Relaxed structures from a DFT study of interstitial O near the interface of amorphous Al2O3 on amorphous InGaZnO4

They can include metastable forms and reference structures, such as a clean host or a free molecule. Learned potentials proposed many of the starting structures, and made any amorphous part.

A periodic cell (Al52Ga20In20O159Zn20, charge +2, net moment 2 μB), relaxed in r2SCAN:
271
Lattice="11 0 0 0 11 0 0 0 25.6374" pbc="T T T"
Ga 8.304 3.763 0.067
O 7.632 9.455 0.187
O 0.356 10.005 0.247
In 2.601 3.985 0.455
O 5.779 7.171 0.605
Zn 3.53 0.602 0.733
Zn 6.865 0.065 0.867
In 9.482 9.174 1.049
Ga 5.724 5.295 1.083
O 9.057 5.275 1.114
In 3.669 7.556 1.062
O 5.85 3.224 1.167
O 1.503 7.811 1.156
O 3.878 5.415 1.3
In 0.092 6.237 1.256
Zn 0.049 3.029 1.518
O 0.254 1.113 1.65
O 9.098 3.078 1.611
O 3.383 9.885 1.634
O 3.048 2.259 1.668
Zn 1.51 9.708 1.855
O 0.964 4.538 2.215
O 8.732 10.712 2.382
O 5.78 0.324 2.46
O 9.655 7.585 2.519
Ga 5.826 2.173 2.6
O 6.431 5.576 2.852
Ga 10.33 0.376 3.038
Zn 8.456 5.902 2.989
O 4.328 7.75 3.081
Ga 2.858 2.09 3.473
O 0.365 9.813 3.456
Zn 8.89 2.967 3.563
In 4.245 9.933 3.563
O 1.032 6.776 3.677
O 7.224 2.138 3.788
O 4.62 2.746 3.904
Zn 4.99 4.769 3.964
Ga 1.339 4.933 4.003
Ga 10.72 8.049 3.974
In 7.347 10.968 4.144
O 2.886 0.438 4.243
O 9.42 4.646 4.249
Zn 2.867 7.178 4.225
In 6.034 7.378 4.306
O 10.115 1.548 4.433
O 1.659 3.081 4.391
O 6.002 9.438 4.539
O 3.216 5.263 4.581
O 7.951 6.953 4.954
Zn 1.546 10.22 5.044
O 2.922 8.876 5.119
O 8.796 10.096 5.384
Ga 5.723 2.509 5.52
O 6.189 4.309 5.527
Zn 0.157 3.008 5.649
O 10.682 8.215 5.774
O 6.593 0.977 5.933
O 0.872 4.982 5.932
In 8.315 5.056 5.946
O 5.061 6.868 6.132
In 9.767 0.593 6.4
In 2.812 4.149 6.416
In 8.664 8.301 6.546
O 4.157 2.436 6.604
Zn 0.296 6.612 6.745
O 0.804 10.806 6.756
In 3.853 8.32 6.932
Zn 2.766 0.96 6.995
O 9.761 2.667 6.999
O 1.542 2.566 7.149
Zn 5.697 5.427 7.327
O 9.406 6.383 7.346
O 4.153 10.427 7.29
O 1.733 7.749 7.623
In 6.33 10.886 7.651
O 7.475 4.476 7.779
O 7.057 8.9 7.766
Ga 0.783 9.349 7.92
O 8.441 0.47 8.061
O 4.023 4.569 8.139
In 8.088 2.592 8.448
O 6.068 1.919 8.63
Ga 4.376 2.697 8.56
In 0.265 3.056 8.714
O 10.105 9.09 8.707
Zn 8.616 5.586 8.975
O 3.275 1.182 9.056
O 4.182 8.358 9.064
O 5.946 6.143 9.208
Ga 3.852 10.259 9.195
O 1.927 9.818 9.388
O 9.501 3.873 9.582
Zn 2.19 7.663 9.581
In 6.346 8.17 9.575
O 10.869 1.283 9.801
O 5.64 10.454 9.864
In 9.338 10.885 9.877
O 1.68 3.881 10.008
Zn 1.627 0.618 10.075
Ga 4.572 5.253 10.07
O 8.328 7.076 10.248
O 0.44 6.913 10.335
Ga 9.972 7.961 10.286
O 4.511 3.37 10.395
Zn 6.096 1.377 10.548
O 8.062 1.49 10.527
O 3.125 6.406 10.716
Ga 2.885 3.056 11.235
O 9.818 9.473 11.387
In 9.32 2.798 11.476
In 1.095 5.292 11.488
Zn 7.298 5.999 11.645
O 2.28 1.392 11.721
Ga 4.285 7.48 11.747
O 5.345 5.742 11.796
O 6.008 8.358 11.778
O 3.484 9.281 11.828
O 8.136 4.361 12.203
Zn 5.286 10.221 12.155
O 5.269 1.136 12.253
O 0.076 3.366 12.312
O 2.679 4.3 12.585
O 10.171 0.866 12.824
Ga 0.936 1.517 12.938
Ga 10.539 9.94 13.054
O 0.774 8.384 13.211
Ga 2.413 9.328 13.271
Zn 4.182 5.162 13.362
O 0.244 5.633 13.422
O 7.735 6.997 13.437
O 4.235 7.341 13.61
Ga 5.87 1.911 13.746
O 7.657 2.236 13.832
Ga 6.144 8.052 13.801
Al 7.992 4.066 13.906
O 1.355 10.772 13.868
Al 0.144 3.98 14.079
O 6.127 9.889 14.088
O 5.24 3.657 14.204
O 1.058 2.491 14.412
O 8.13 6.006 14.445
Al 0.596 7.038 14.353
O 6.344 4.598 14.522
O 9.511 10.009 14.563
O 9.497 3.611 14.759
In 9.228 1.156 14.859
O 3.04 9.179 15.043
O 1.968 6.689 15.335
O 5.282 1.291 15.415
Al 3.635 7.445 15.389
O 4.024 5.632 15.531
O 5.831 7.372 15.537
O 10.348 7.378 15.51
Al 6.162 10.749 15.643
Al 1.888 10.393 15.694
O 3.022 3.366 15.977
O 0.612 4.3 15.96
Al 8.864 6.593 15.969
Al 9.847 9.04 15.973
Al 2.362 5.03 16.072
Al 5.662 5.567 16.063
O 7.786 0.247 16.221
Al 1.418 2.482 16.15
O 2.237 0.936 16.345
O 8.298 8.226 16.442
O 10.562 1.886 16.548
Al 4.554 2.651 16.454
O 0.426 9.695 16.458
Al 9.844 3.585 16.637
O 8.837 5.09 16.845
O 5.565 9.615 16.85
O 5.706 3.966 16.952
Al 6.627 8.122 17.019
O 8.12 2.748 17.236
O 3.806 7.633 17.289
O 6.688 6.217 17.47
Al 7.329 4.264 17.641
O 2.698 10.067 17.728
Al 7.865 1.097 17.788
O 2.265 5.279 17.834
Al 4.187 9.247 17.876
O 4.255 1.792 17.965
O 1.525 2.566 18.089
Al 2.602 0.964 18.2
Al 0.942 9.528 18.18
Al 2.709 6.841 18.431
O 10.339 3.631 18.489
Al 10.871 1.794 18.62
O 1.285 7.828 18.595
O 6.482 0.449 18.692
O 0.872 0.209 18.848
O 9.311 0.822 18.776
Al 1.223 4.232 18.847
O 6.85 8.383 18.781
O 10.211 9.078 18.753
O 9.062 6.65 19.224
Al 7.296 6.659 19.177
O 7.591 4.61 19.371
Al 10.698 7.414 19.448
Al 5.07 1.385 19.508
Al 9.495 4.9 19.53
O 4.61 9.255 19.631
O 0.265 5.594 19.67
Al 9.49 10.342 19.734
Al 6.42 9.883 19.834
O 3.603 6.647 19.928
O 3.327 0.741 19.961
O 2.219 4.05 20.338
O 0.474 1.977 20.443
O 6.058 6.288 20.386
O 5.957 2.717 20.452
O 8.007 10.173 20.577
Al 1.003 0.236 20.737
Al 6.154 4.53 20.815
Al 4.947 7.68 20.759
O 1.991 9.693 20.826
O 5.585 0.243 20.949
Al 3.729 10.263 21.043
Al 3.06 5.418 21.081
O 9.61 4.618 21.235
O 10.979 7.591 21.169
O 10.438 10.495 21.152
Al 1.445 2.948 21.51
O 6.299 8.681 21.465
O 4.473 4.537 21.713
Al 6.54 1.572 21.768
Al 0.138 5.754 21.752
Al 1.6 8.182 21.811
O 3.712 8.375 21.945
O 1.921 6.367 22.011
Al 7.666 9.505 22.175
O 8.209 2.114 22.268
O 7.123 4.686 22.354
O 1.065 0.491 22.547
O 2.812 2.381 22.505
Al 8.684 3.838 22.451
O 0.696 4.077 22.572
O 3.886 10.857 22.844
Al 4.22 3.301 22.947
Al 10.665 10.251 22.901
O 9.145 9.042 23.022
O 7.106 0.003 23.141
O 5.614 2.208 23.163
Al 2.525 0.842 23.349
O 10.306 6.027 23.323
O 0.835 8.909 23.333
O 5.104 6.523 23.485
Al 4.206 7.981 23.595
Al 6.608 5.755 23.68
Al 8.414 1.2 23.815
Al 9.463 7.446 23.81
Al 5.379 10.834 23.807
O 9.309 3.764 24.117
O 7.712 7.101 24.143
O 9.978 0.465 24.178
Al 0.075 4.303 24.201
O 5.461 9.118 24.236
O 4.135 3.454 24.696
O 2.912 8.103 24.752
O 2.154 0.676 25.01
Al 5.727 2.573 25.082
O 6.702 4.641 25.093
Al 6.66 8.173 25.146
Al 1.128 8.461 25.058
O 7.549 1.964 25.171
O 0.504 2.751 25.223
O 5.248 0.76 25.329
O 1.113 5.272 25.271
O 10.33 7.729 25.34
Al 0.418 0.886 25.448

A periodic cell (Al52Ga20In20O159Zn20, charge +2, net moment 2 μB), relaxed in r2SCAN:
271
Lattice="11 0 0 0 11 0 0 0 25.6374" pbc="T T T"
Ga 8.316 3.76 0.322
O 7.58 9.485 0.251
O 0.292 9.928 0.272
In 2.594 3.954 0.517
Zn 6.962 0.26 0.693
Zn 3.565 0.542 0.699
O 5.715 7.189 0.682
Ga 5.712 5.305 1.093
O 8.987 5.337 1.105
In 3.594 7.513 1.103
In 9.422 9.098 1.061
O 5.873 3.241 1.193
In 10.964 6.151 1.176
O 1.409 7.726 1.172
O 3.858 5.384 1.365
O 9.11 2.668 1.614
O 3.359 9.833 1.648
O 3.125 2.203 1.674
Zn 0.011 2.914 1.651
O 0.447 0.991 1.765
Zn 1.482 9.651 1.857
O 0.952 4.492 2.207
O 5.852 0.297 2.39
O 8.81 10.623 2.466
Ga 5.804 2.132 2.587
O 9.657 7.562 2.558
O 6.415 5.567 2.891
Zn 8.467 5.835 2.949
Ga 10.382 0.326 3.084
O 4.312 7.707 3.121
Ga 2.869 2.023 3.462
Zn 8.864 2.901 3.5
O 0.417 9.755 3.516
In 4.291 9.892 3.53
O 7.168 2.129 3.848
O 1.046 6.729 3.779
O 4.615 2.711 3.919
Zn 4.995 4.715 3.97
Ga 1.359 4.884 3.991
Ga 10.74 8.017 3.99
In 7.379 10.926 4.109
O 2.962 0.395 4.274
O 9.392 4.566 4.254
Zn 2.868 7.147 4.271
In 6.046 7.328 4.314
O 1.675 3.026 4.384
O 10.127 1.493 4.489
O 6.039 9.391 4.507
O 3.233 5.223 4.616
O 7.955 6.918 5
Zn 1.613 10.191 5.043
O 2.973 8.839 5.17
Ga 5.775 2.448 5.485
O 8.773 10.062 5.45
O 6.197 4.263 5.567
Zn 0.162 2.95 5.651
O 10.697 8.195 5.807
O 6.611 0.905 5.94
O 0.879 4.896 5.931
In 8.308 5.011 5.938
O 5.137 6.827 6.202
In 9.777 0.548 6.438
In 2.827 4.071 6.4
O 4.198 2.389 6.624
In 8.679 8.253 6.568
Zn 0.326 6.55 6.683
O 0.83 10.769 6.739
Zn 2.795 0.909 7.035
In 3.888 8.258 6.961
O 9.791 2.619 7.051
O 1.568 2.515 7.171
O 9.455 6.324 7.326
O 4.196 10.36 7.327
Zn 5.744 5.354 7.368
O 1.753 7.675 7.603
In 6.369 10.833 7.653
O 7.52 4.463 7.815
O 7.072 8.844 7.793
Ga 0.779 9.278 7.843
O 8.46 0.421 8.111
O 4.034 4.562 8.133
In 8.134 2.562 8.487
O 6.114 1.885 8.629
Ga 4.415 2.651 8.551
O 10.122 9.043 8.682
In 0.288 2.986 8.763
Zn 8.782 5.527 8.968
O 3.334 1.114 9.085
O 4.25 8.268 9.097
Ga 3.883 10.17 9.217
O 1.952 9.715 9.318
O 5.988 6.018 9.406
O 10.975 1.128 9.641
Zn 2.075 7.62 9.57
In 6.376 8.124 9.604
O 9.514 3.806 9.663
O 5.68 10.403 9.886
In 9.398 10.87 9.923
O 1.717 3.826 10.021
Ga 4.418 5.224 10.047
Zn 1.686 0.486 10.095
O 8.31 7.067 10.171
O 0.371 6.798 10.323
Ga 9.968 7.926 10.26
O 4.53 3.359 10.36
Zn 6.149 1.354 10.526
O 8.107 1.472 10.543
O 3.025 6.386 10.686
Ga 2.935 2.965 11.227
Zn 7.049 5.683 11.255
O 9.886 9.427 11.378
In 1.104 5.202 11.526
O 2.274 1.336 11.708
In 9.165 2.795 11.697
Ga 4.199 7.464 11.707
O 3.413 9.349 11.713
O 5.93 8.374 11.835
O 5.195 5.784 11.857
Zn 5.141 10.339 12.039
O 5.256 1.247 12.19
O 0.001 3.375 12.327
O 8.103 4.517 12.291
O 2.766 4.204 12.565
O 10.222 0.8 12.758
Ga 0.949 1.495 12.938
O 8.778 7.153 12.874
Ga 10.647 9.909 13.069
O 0.819 8.332 13.281
Ga 2.506 9.226 13.318
Zn 4.343 4.842 13.419
O 8.142 8.01 13.445
O 0.366 5.599 13.459
O 3.972 7.63 13.553
Ga 5.962 2.008 13.667
O 7.843 2.155 13.657
Ga 5.803 8.355 13.762
O 1.391 10.736 13.837
O 5.909 3.821 13.947
Al 7.745 4.105 13.998
O 6.013 10.134 14.031
Al 0.057 3.986 14.129
O 0.995 2.497 14.392
Al 0.599 6.993 14.438
O 9.556 9.96 14.549
O 9.397 3.787 14.822
In 9.266 1.087 14.853
O 7.459 5.619 15.002
O 3.069 9.242 15.122
O 4.147 5.676 15.337
O 5.326 1.463 15.354
O 1.986 6.715 15.441
O 10.186 7.217 15.443
Al 3.642 7.491 15.422
O 5.738 7.581 15.43
Al 6.107 10.892 15.644
Al 1.884 10.422 15.689
O 3.076 3.394 15.846
Al 5.841 5.698 15.886
O 0.656 4.292 15.99
Al 2.444 5.044 16.04
Al 9.842 8.935 15.951
Al 1.416 2.521 16.119
Al 8.657 6.472 16.059
O 7.761 0.284 16.191
O 2.229 0.981 16.305
Al 4.601 2.752 16.429
O 8.26 8.231 16.413
O 0.435 9.626 16.4
O 10.515 1.88 16.462
Al 9.78 3.558 16.681
O 5.762 4.092 16.779
O 5.516 9.729 16.826
Al 6.594 8.244 16.996
O 8.064 2.778 17.233
O 8.929 5.126 17.182
O 3.853 7.653 17.302
O 6.69 6.375 17.414
Al 7.288 4.301 17.659
O 2.701 10.143 17.699
Al 7.871 1.115 17.776
O 2.455 5.245 17.806
O 4.288 1.912 17.933
Al 4.167 9.292 17.881
O 1.529 2.592 18.051
Al 0.948 9.57 18.138
Al 2.62 1.033 18.165
Al 2.704 6.857 18.413
O 10.311 3.511 18.5
O 1.353 7.928 18.585
O 6.471 0.512 18.663
O 9.312 0.801 18.75
Al 10.872 1.791 18.683
Al 1.158 4.306 18.683
O 10.207 9.097 18.678
O 0.873 0.223 18.84
O 6.774 8.499 18.758
O 0.119 5.736 18.95
Al 7.218 6.774 19.191
Al 9.463 5.028 19.277
Al 10.685 7.435 19.342
O 7.494 4.707 19.364
O 8.948 6.81 19.373
Al 5.107 1.496 19.494
O 4.548 9.317 19.651
Al 9.465 10.316 19.71
Al 6.376 9.962 19.836
O 3.329 0.868 19.9
O 3.471 6.714 19.983
O 1.916 4.232 20.358
O 5.955 6.369 20.369
O 0.455 1.935 20.462
O 5.986 2.785 20.473
O 7.979 10.204 20.559
Al 0.977 0.212 20.748
Al 6.158 4.604 20.821
Al 4.857 7.747 20.782
O 5.553 0.336 20.901
O 2.05 9.752 20.862
O 9.79 4.684 20.994
Al 3.75 10.451 20.98
Al 2.966 5.463 21.113
O 0.106 7.47 21.063
O 10.434 10.417 21.13
Al 1.322 2.997 21.506
O 6.213 8.764 21.481
O 4.398 4.567 21.672
Al 6.603 1.641 21.843
Al 1.663 8.177 21.813
Al 0.072 5.774 21.869
O 3.62 8.262 22.029
O 1.845 6.286 22.194
Al 7.595 9.61 22.179
O 8.267 2.334 22.277
O 7.194 4.853 22.326
Al 8.867 4.181 22.426
O 2.718 2.453 22.519
O 1.015 0.492 22.558
O 0.49 3.993 22.668
O 3.871 10.924 22.79
Al 4.161 3.364 22.949
Al 10.617 10.258 22.909
O 6.986 0.098 23.037
O 9.073 9.081 23.025
O 9.799 5.93 23.139
O 5.622 2.387 23.155
Al 2.485 0.859 23.336
O 0.783 8.88 23.309
O 5.034 6.451 23.616
Al 6.588 5.768 23.728
Al 4.153 7.921 23.66
Al 9.292 7.463 23.792
Al 5.353 10.834 23.776
Al 8.719 1.722 23.897
O 10.016 0.539 24.223
O 9.337 3.536 24.223
O 7.59 7.172 24.217
O 5.369 9.128 24.28
Al 0.121 3.951 24.355
O 4.08 3.482 24.715
O 2.843 8.058 24.801
O 2.164 0.538 24.997
Al 5.732 2.649 25.043
Al 1.061 8.409 25.042
O 6.711 4.615 25.114
O 7.518 1.959 25.205
O 1.019 5.164 25.241
Al 6.568 8.226 25.227
O 5.213 0.815 25.267
O 10.287 7.674 25.256
O 0.617 2.594 25.368
Al 0.462 0.76 25.529

A periodic cell (Al52Ga20In20O159Zn20, charge -1, net moment 1 μB), relaxed in r2SCAN:
271
Lattice="11 0 0 0 11 0 0 0 25.6374" pbc="T T T"
O 7.594 9.499 0.239
O 0.285 9.937 0.242
Ga 8.273 3.774 0.285
In 2.567 3.956 0.479
Zn 6.872 0.264 0.558
Zn 3.598 0.539 0.651
O 5.705 7.21 0.653
O 8.96 5.361 1.028
Ga 5.689 5.307 1.054
In 10.953 6.149 1.117
In 3.56 7.52 1.099
O 1.385 7.732 1.115
In 9.432 9.109 1.099
O 5.895 3.235 1.15
O 3.837 5.397 1.296
O 3.389 9.77 1.506
O 3.091 2.217 1.581
O 9.05 2.672 1.552
O 0.409 0.977 1.725
Zn 10.961 2.893 1.657
Zn 1.523 9.67 1.822
O 5.667 0.328 2.112
O 0.905 4.487 2.18
Ga 5.841 2.088 2.541
O 9.779 7.517 2.508
O 8.908 10.46 2.68
O 6.402 5.555 2.827
Zn 8.492 5.825 2.898
Ga 10.486 0.279 3.149
O 4.323 7.747 3.113
Ga 2.909 2.016 3.382
In 4.451 9.925 3.355
Zn 8.836 2.827 3.47
O 0.577 9.736 3.539
O 7.159 1.946 3.834
O 1.255 6.734 3.76
O 4.646 2.677 3.852
Ga 10.906 7.967 3.926
O 3.02 0.316 4.002
Zn 5.015 4.701 3.995
Ga 1.374 4.854 3.97
In 6.145 7.372 4.132
O 9.286 4.535 4.167
O 1.699 2.958 4.327
O 10.068 1.528 4.385
O 6.21 9.464 4.387
Zn 3.027 7.148 4.526
In 7.686 10.96 4.483
O 3.237 5.169 4.611
O 8.025 6.961 4.861
Zn 1.84 10.21 5.063
O 3.242 8.89 5.319
Ga 5.749 2.361 5.483
O 6.215 4.171 5.479
Zn 0.114 2.645 5.627
O 10.732 8.081 5.712
O 0.759 4.743 5.823
In 8.232 5.031 5.848
O 8.967 10.204 5.926
O 5.248 6.771 5.985
O 6.651 0.912 6.131
In 2.755 3.948 6.331
O 4.172 2.295 6.556
Zn 0.24 6.399 6.617
In 8.732 8.238 6.558
O 1.101 10.648 6.802
In 4.597 8.503 6.89
O 1.491 2.421 7.118
O 9.78 2.315 7.185
O 9.346 6.308 7.24
Zn 5.7 5.369 7.322
Zn 2.747 0.85 7.424
In 10.003 0.168 7.467
O 1.759 7.335 7.485
O 6.83 8.779 7.598
O 7.484 4.421 7.714
Ga 1.079 9.016 7.708
O 4.217 10.462 7.697
O 4.019 4.571 7.952
In 6.344 10.919 7.952
Ga 4.474 2.803 8.427
O 10.332 9.024 8.38
In 8.114 2.574 8.494
O 8.288 0.298 8.719
O 6.096 1.949 8.718
In 0.273 2.934 8.748
Zn 8.524 5.695 8.937
O 4.293 8.01 8.942
O 3.257 1.635 9.22
O 6.186 6 9.341
Zn 2.407 7.085 9.258
O 2.032 9.614 9.277
O 10.747 0.998 9.479
O 9.553 4.044 9.482
In 6.582 8.081 9.63
Ga 3.882 9.746 9.574
O 1.635 3.928 9.91
O 8.586 7.353 10.023
O 5.703 10.15 9.95
Ga 10.277 8.115 10.087
O 0.617 6.872 10.302
Zn 1.152 10.94 10.301
O 4.69 3.44 10.386
Ga 4.88 5.252 10.372
Zn 6.002 1.921 10.713
O 7.973 2.091 10.713
O 3.302 6.263 10.736
In 9.061 0.236 10.766
Ga 2.863 2.757 10.773
O 10.612 9.672 11.172
O 1.945 1.268 11.457
In 9.122 3.606 11.466
In 1.337 5.274 11.532
O 3.614 9.319 11.614
O 6.053 8.065 11.762
Ga 4.27 7.443 11.912
O 7.881 9.991 11.909
Zn 5.831 10.159 11.989
O 5.293 1.023 12.213
O 5.295 5.734 12.191
O 10.947 3.473 12.305
O 2.789 3.89 12.354
O 7.938 4.788 12.553
Zn 7.032 6.491 12.621
O 10.167 0.772 12.776
Ga 0.845 1.653 12.806
Ga 10.813 9.932 13.081
Ga 2.586 9.192 13.225
O 0.824 8.382 13.338
Zn 4.181 4.557 13.457
O 0.564 5.628 13.493
O 3.372 7.454 13.46
Ga 7.896 9.242 13.608
Ga 5.933 1.767 13.727
O 8.21 7.451 13.749
O 1.451 10.794 13.739
O 7.772 2.127 13.831
O 5.756 3.585 13.944
Al 7.588 3.955 14.101
Al 0.026 4.059 14.116
O 6.429 10.211 14.148
O 0.864 2.496 14.364
Al 0.675 7.057 14.492
O 9.497 9.896 14.509
O 9.371 3.865 14.784
In 9.302 1.173 14.862
O 3.163 9.347 15.049
O 7.228 5.429 15.084
O 4.019 5.613 15.214
Al 3.696 7.549 15.296
O 5.293 1.375 15.454
Al 8.565 6.603 15.538
O 10.25 7.286 15.488
O 5.551 7.526 15.468
Al 1.917 10.486 15.533
O 1.972 6.827 15.621
O 3.01 3.401 15.806
Al 6.213 10.889 15.754
Al 5.649 5.759 15.911
O 0.629 4.338 15.963
Al 2.413 5.099 16.027
Al 1.359 2.563 16.086
Al 9.828 8.933 16.095
O 7.874 0.327 16.273
O 2.159 1.015 16.272
O 8.159 8.255 16.307
O 0.448 9.728 16.283
Al 4.559 2.768 16.392
O 10.477 1.977 16.486
Al 9.734 3.721 16.635
O 5.634 4.129 16.808
Al 6.476 8.179 16.901
O 5.509 9.751 16.85
O 8.892 5.312 17.017
O 8.021 2.931 17.168
O 3.802 7.699 17.309
Al 7.251 4.519 17.516
O 6.551 6.358 17.47
O 2.698 10.217 17.704
Al 7.861 1.284 17.769
O 2.434 5.261 17.804
Al 4.135 9.318 17.838
O 4.214 1.959 17.915
O 1.486 2.641 18.025
Al 0.956 9.653 18.013
Al 2.581 1.082 18.12
Al 2.627 6.915 18.343
O 10.276 3.616 18.45
O 10.116 9.17 18.444
O 1.287 8.02 18.535
O 6.449 0.619 18.604
Al 10.832 1.876 18.614
Al 1.112 4.363 18.649
O 6.733 8.531 18.694
O 0.807 0.265 18.78
O 9.272 0.932 18.766
O 0.096 5.815 18.915
Al 7.185 6.832 19.141
Al 9.415 5.121 19.212
O 7.499 4.777 19.294
Al 10.641 7.511 19.262
Al 5.073 1.569 19.441
O 8.918 6.902 19.376
O 4.523 9.377 19.617
Al 9.448 10.38 19.596
Al 6.353 10.011 19.732
O 3.259 0.939 19.886
O 3.404 6.779 19.932
O 1.865 4.274 20.327
O 5.925 6.418 20.341
O 0.418 1.976 20.409
O 5.97 2.846 20.416
O 7.964 10.226 20.458
Al 0.962 0.251 20.669
Al 6.158 4.659 20.746
Al 4.82 7.797 20.721
O 5.528 0.397 20.829
O 2.04 9.788 20.817
O 9.767 4.742 20.928
Al 3.723 10.513 20.907
O 0.086 7.544 20.99
O 10.425 10.415 21.028
Al 2.928 5.51 21.051
O 6.179 8.815 21.433
Al 1.283 3.028 21.463
O 4.359 4.613 21.609
Al 6.584 1.697 21.778
Al 0.03 5.836 21.789
Al 1.649 8.215 21.757
O 3.595 8.261 21.999
O 1.793 6.314 22.139
Al 7.58 9.646 22.083
O 8.26 2.367 22.213
O 7.187 4.89 22.269
Al 8.867 4.223 22.369
O 0.988 0.524 22.484
O 2.683 2.494 22.486
O 0.42 3.999 22.623
O 3.839 10.949 22.712
Al 10.598 10.283 22.828
O 6.96 0.127 22.946
Al 4.134 3.416 22.893
O 9.047 9.113 22.946
O 5.611 2.464 23.076
O 9.77 5.985 23.071
Al 2.456 0.885 23.283
O 0.762 8.914 23.259
O 5.019 6.458 23.587
Al 4.135 7.924 23.628
Al 6.577 5.791 23.68
Al 9.268 7.509 23.748
Al 5.328 10.832 23.67
Al 8.712 1.755 23.836
O 9.999 0.554 24.153
O 9.304 3.567 24.174
O 7.57 7.201 24.176
O 5.36 9.145 24.236
Al 0.093 3.944 24.318
O 4.061 3.519 24.661
O 2.816 8.049 24.75
O 2.149 0.555 24.943
Al 5.712 2.678 24.973
Al 1.041 8.429 25
O 5.169 0.853 25.112
O 7.489 1.962 25.119
O 6.683 4.628 25.056
O 1.002 5.158 25.187
O 10.261 7.707 25.207
Al 6.56 8.251 25.202
O 0.566 2.592 25.339
Al 0.45 0.762 25.501
